Relaxed structures: Fm-3m Pt(110) on I4mm Pb2ZrTiO6(110) [perovskite (100)]

6 cells of Pt(110) on 2 of Pb2ZrTiO6(110), with [001] along [1-10]; the film is strained by +2.1% and −0.7% in the plane and −0.7% along its normal. The learned potential PET-MAD placed the film on the substrate, for up to three pairs of terminations. DFT then relaxed up to 6 Å on each side of the interface, with the rest of the substrate held and the rest of the film rigid, and the same atoms of each slab alone.

The interface (O60Pb20Pt54Ti10Zr10), relaxed in r2SCAN+rVV10:
154
Lattice="5.5953 5.7694 0 -5.9489 5.7694 0 0 0 44.8" pbc="T T F"
Pb 1.295 1.424 7.032
O -0.97 1.56 7.004
Pb 1.118 7.194 7.032
O -1.147 7.33 7.004
O 1.714 3.699 7.133
Pb -1.673 3.858 7.103
O 1.538 9.468 7.133
Pb -1.85 9.628 7.103
O -0.028 5.157 8.894
O -2.957 5.531 8.922
O 2.815 5.531 8.922
O -0.205 10.926 8.894
Ti 1.473 4.09 8.955
Zr -1.453 6.898 8.998
Zr 4.319 6.898 8.998
Ti 1.296 9.859 8.955
O 0.628 2.261 9.098
O -2.338 2.858 9.053
O 0.451 8.031 9.098
O -2.515 8.627 9.053
O -4.027 3.916 10.966
O 1.745 3.916 10.966
O -1.053 1.112 11.087
Pb -1.587 4.093 11.059
O -1.23 6.881 11.087
Pb -4.517 7.1 11.112
Pb 1.255 7.1 11.112
Pb -1.764 9.862 11.059
Ti -1.277 1.239 13.044
O 0.276 2.449 13.044
O -2.594 2.515 13.044
Zr -4.265 4.136 13.044
Zr 1.508 4.136 13.044
O -2.616 5.418 13.044
O 3.156 5.418 13.044
O -5.667 5.496 13.044
O 0.105 5.496 13.044
Ti -1.454 7.008 13.044
O 0.1 8.218 13.044
O -2.77 8.285 13.044
O -1.081 1.049 14.995
O -1.258 6.818 14.995
O -4.056 3.934 15.112
O 1.716 3.933 15.112
Pb -1.526 4.279 15.054
Pb -4.501 7.164 15.054
Pb 1.271 7.164 15.054
Pb -1.703 10.049 15.054
Zr -1.29 1.251 17.063
O 0.358 2.534 17.063
O -2.692 2.611 17.063
Ti -4.252 4.124 17.063
Ti 1.52 4.124 17.063
O -2.698 5.334 17.063
O 3.074 5.334 17.063
O -5.568 5.4 17.063
O 0.204 5.4 17.063
Zr -1.467 7.021 17.063
O 0.182 8.303 17.063
O -2.869 8.38 17.063
O -4.056 3.934 19.013
O 1.716 3.933 19.013
O -1.081 1.049 19.131
Pb -1.526 4.279 19.072
O -1.258 6.818 19.131
Pb -4.501 7.164 19.072
Pb 1.271 7.164 19.072
Pb -1.703 10.049 19.072
O -2.737 8.338 21.036
O 0.069 8.262 21.022
O -2.576 2.51 21.126
O 0.282 2.453 21.062
Zr 1.494 4.132 21.062
O 3.165 5.423 21.063
O -5.594 5.539 21.058
O -2.64 5.469 21.055
O 0.108 5.521 21.149
Ti -1.451 6.99 21.101
Ti 4.312 6.97 21.085
Zr 1.358 9.86 21.067
Pb -4.535 6.892 22.918
Pb -1.711 9.698 23.003
O -0.983 1.026 23.053
O 1.822 3.86 23.123
O -1.419 7.108 23.081
O -4.22 4.146 23.156
Pb -1.407 4.06 23.185
Pb 1.406 7.03 23.194
O -2.653 2.608 24.687
O 0.158 5.452 24.66
O -2.566 5.253 24.946
O 2.815 5.586 24.922
O 0.172 2.753 24.957
Ti -4.162 4.065 25.011
Ti 1.437 4.181 24.959
O 0.291 8.267 24.988
Zr -1.437 6.983 25.139
Zr 4.328 6.958 25.105
O -5.311 5.616 25.233
O -2.613 8.684 25.246
Pt -0.281 2.903 27.036
Pt -2.404 4.775 27.011
Pt 2.41 5.694 27.001
Pt -4.467 6.566 27.014
Pt 0.454 7.729 27.048
Pt -1.693 9.486 27.016
Pt 0.027 5.296 28.249
Pt 2.871 8.14 28.231
Pt 1.986 3.274 28.344
Pt 4.756 6.166 28.273
Pt -2.008 7.13 28.273
Pt 0.79 10.024 28.324
Pt -2.361 4.749 29.645
Pt 2.414 5.722 29.639
Pt -0.377 2.844 29.651
Pt -4.366 6.652 29.701
Pt 0.448 7.643 29.661
Pt -1.566 9.542 29.7
Pt 0.044 5.247 31.033
Pt 2.848 8.127 31.029
Pt 2.012 3.307 31.077
Pt 4.805 6.191 31.056
Pt -1.951 7.146 31.058
Pt 0.847 10.034 31.073
Pt -0.369 2.832 32.421
Pt -2.352 4.755 32.421
Pt 2.428 5.717 32.421
Pt -4.335 6.679 32.421
Pt 0.445 7.64 32.421
Pt -1.538 9.563 32.421
Pt 2.023 3.314 33.774
Pt 0.04 5.237 33.774
Pt 4.82 6.198 33.774
Pt -1.943 7.16 33.774
Pt 2.837 8.122 33.774
Pt 0.855 10.045 33.774
Pt -0.364 2.835 35.137
Pt -2.347 4.758 35.137
Pt 2.433 5.719 35.137
Pt -4.33 6.681 35.137
Pt 0.45 7.643 35.137
Pt -1.533 9.566 35.137
Pt 2.031 3.316 36.646
Pt 0.048 5.24 36.646
Pt 4.829 6.201 36.646
Pt -1.934 7.163 36.646
Pt 2.846 8.124 36.646
Pt 0.863 10.047 36.646
Pt -0.356 2.837 37.787
Pt -2.339 4.76 37.787
Pt 2.442 5.721 37.787
Pt -4.322 6.683 37.787
Pt 0.459 7.644 37.787
Pt -1.524 9.567 37.787

The strained slab of Fm-3m Pt(110) alone (Pt54), relaxed in r2SCAN+rVV10:
54
Lattice="5.5953 5.7694 0 -5.9489 5.7694 0 0 0 24" pbc="T T F"
Pt -0.356 2.842 6.681
Pt -2.339 4.764 6.681
Pt 2.441 5.726 6.681
Pt -4.322 6.688 6.681
Pt 0.459 7.649 6.681
Pt -1.524 9.572 6.681
Pt 2.033 3.322 7.791
Pt 0.05 5.245 7.792
Pt 4.83 6.206 7.791
Pt -1.933 7.168 7.791
Pt 2.847 8.13 7.792
Pt 0.864 10.053 7.792
Pt -0.363 2.839 9.317
Pt -2.346 4.762 9.317
Pt 2.435 5.723 9.317
Pt -4.329 6.685 9.317
Pt 0.452 7.646 9.317
Pt -1.531 9.57 9.317
Pt 2.026 3.318 10.632
Pt 0.043 5.242 10.632
Pt 4.823 6.203 10.632
Pt -1.94 7.165 10.632
Pt 2.84 8.126 10.632
Pt 0.857 10.049 10.632
Pt -0.365 2.837 12.007
Pt -2.348 4.76 12.007
Pt 2.432 5.722 12.007
Pt -4.331 6.684 12.007
Pt 0.449 7.645 12.007
Pt -1.534 9.568 12.007
Pt 2.027 3.319 13.36
Pt 0.044 5.242 13.36
Pt 4.824 6.203 13.36
Pt -1.939 7.165 13.36
Pt 2.841 8.127 13.36
Pt 0.858 10.05 13.36
Pt -0.361 2.84 14.723
Pt -2.344 4.763 14.723
Pt 2.437 5.724 14.723
Pt -4.326 6.686 14.723
Pt 0.454 7.647 14.723
Pt -1.529 9.571 14.723
Pt 2.035 3.321 16.232
Pt 0.052 5.245 16.232
Pt 4.833 6.206 16.232
Pt -1.931 7.168 16.232
Pt 2.85 8.129 16.232
Pt 0.867 10.052 16.232
Pt -0.352 2.841 17.373
Pt -2.335 4.764 17.373
Pt 2.445 5.726 17.373
Pt -4.318 6.688 17.373
Pt 0.462 7.649 17.373
Pt -1.52 9.572 17.373

The interface (O60Pb20Pt54Ti10Zr10), relaxed in r2SCAN+rVV10:
154
Lattice="5.5953 5.7694 0 -5.9489 5.7694 0 0 0 44.8" pbc="T T F"
O 0.216 2.483 6.941
O -2.659 5.479 6.949
O 3.113 5.479 6.949
O 0.039 8.253 6.941
O -2.594 2.519 7.027
Zr -4.258 4.131 7.024
Zr 1.514 4.131 7.024
O 0.097 5.491 7.005
O -2.771 8.288 7.027
O -0.08 11.26 7.005
Ti -1.272 1.241 7.124
Ti -1.449 7.011 7.124
Pb -1.467 4.229 8.792
Pb -4.43 7.129 8.817
Pb 1.342 7.129 8.817
Pb -1.644 9.998 8.792
O -1.112 1.079 8.919
O -1.289 6.848 8.919
O 1.671 3.965 8.972
O 1.494 9.734 8.972
O 0.354 2.541 10.989
Ti 1.515 4.126 10.992
O -2.693 5.32 10.986
O 3.079 5.32 10.986
O -5.551 5.396 10.975
O 0.221 5.396 10.975
Zr -1.466 7.015 11
Zr 4.306 7.015 11
O 0.177 8.31 10.989
O -2.873 8.36 10.952
O 2.899 8.36 10.952
Ti 1.338 9.896 10.992
O -4.056 3.934 12.917
O 1.716 3.933 12.917
O -1.081 1.049 13.034
Pb -1.526 4.279 12.976
O -1.258 6.818 13.034
Pb -4.501 7.164 12.976
Pb 1.271 7.164 12.976
Pb -1.703 10.049 12.976
Ti -1.277 1.239 14.985
O 0.276 2.449 14.985
O -2.594 2.515 14.985
Zr -4.265 4.136 14.985
Zr 1.508 4.136 14.985
O -2.616 5.418 14.985
O 3.156 5.418 14.985
O -5.667 5.496 14.985
O 0.105 5.496 14.985
Ti -1.454 7.008 14.985
O 0.1 8.218 14.985
O -2.77 8.285 14.985
O -1.081 1.049 16.935
O -1.258 6.818 16.935
Pb -1.526 4.279 16.994
Pb -4.501 7.164 16.994
Pb 1.271 7.164 16.994
Pb -1.703 10.049 16.994
O -4.056 3.934 17.053
O 1.716 3.933 17.053
Zr -1.29 1.251 19.003
O 0.358 2.534 19.003
O -2.692 2.611 19.003
Ti -4.252 4.124 19.003
Ti 1.52 4.124 19.003
O -2.698 5.334 19.003
O 3.074 5.334 19.003
O -5.568 5.4 19.003
O 0.204 5.4 19.003
Zr -1.467 7.021 19.003
O 0.182 8.303 19.003
O -2.869 8.38 19.003
O 1.717 3.883 20.945
Pb -4.432 7.189 20.964
Pb 1.308 7.218 20.992
O 1.432 9.712 20.959
Pb -1.646 10.067 20.999
Pb -1.456 4.345 21.055
O 4.566 6.734 21.064
O -1.291 6.861 21.074
O -2.582 2.532 22.82
O 0.064 5.421 22.907
O -2.666 5.456 22.925
Ti -1.239 1.29 22.981
O 0.254 2.429 22.986
Zr -4.209 4.136 23.039
Zr 1.581 4.117 23.016
O 3.123 5.444 22.981
Ti -1.394 7.023 23.039
O 0.097 8.195 23.013
O -2.779 8.276 23.121
O -0.132 11.202 23.236
Pb -1.205 4.25 24.882
Pb 1.578 7.099 24.912
O -1.362 6.632 24.979
O 4.056 6.917 24.995
O 1.657 9.479 25.042
O 1.329 4.004 25.078
Pb -1.351 10.373 25.102
Pb -3.961 7.289 25.154
Pt -1.37 1.851 26.977
Pt -3.441 3.85 27.038
Pt 1.42 4.725 27.012
Pt -0.654 6.755 26.967
Pt -5.375 5.74 27.139
Pt -2.566 8.639 27.152
Pt -1.023 4.285 28.213
Pt 1.764 7.155 28.204
Pt 0.974 2.367 28.343
Pt 3.774 5.266 28.349
Pt -2.994 6.227 28.341
Pt -0.194 9.11 28.345
Pt -1.437 1.908 29.639
Pt -0.6 6.691 29.637
Pt -3.394 3.81 29.658
Pt 1.357 4.787 29.657
Pt -5.396 5.738 29.811
Pt -2.596 8.623 29.811
Pt 0.955 2.402 31.107
Pt -1.016 4.307 31.061
Pt 3.753 5.288 31.109
Pt -2.979 6.222 31.106
Pt 1.783 7.193 31.056
Pt -0.182 9.104 31.107
Pt -1.415 1.914 32.462
Pt -3.398 3.837 32.462
Pt 1.383 4.799 32.462
Pt -5.381 5.76 32.462
Pt -0.6 6.722 32.462
Pt -2.583 8.645 32.462
Pt 0.977 2.396 33.815
Pt -1.006 4.319 33.815
Pt 3.775 5.28 33.815
Pt -2.988 6.242 33.815
Pt 1.792 7.203 33.815
Pt -0.191 9.127 33.815
Pt -1.41 1.917 35.178
Pt -3.393 3.84 35.178
Pt 1.388 4.801 35.178
Pt -5.376 5.763 35.178
Pt -0.595 6.724 35.178
Pt -2.578 8.647 35.178
Pt 0.986 2.398 36.687
Pt -0.997 4.321 36.687
Pt 3.784 5.283 36.687
Pt -2.98 6.245 36.687
Pt 1.801 7.206 36.687
Pt -0.182 9.129 36.687
Pt -1.401 1.918 37.828
Pt -3.384 3.841 37.828
Pt 1.396 4.803 37.828
Pt -5.367 5.764 37.828
Pt -0.587 6.726 37.828
Pt -2.57 8.649 37.828
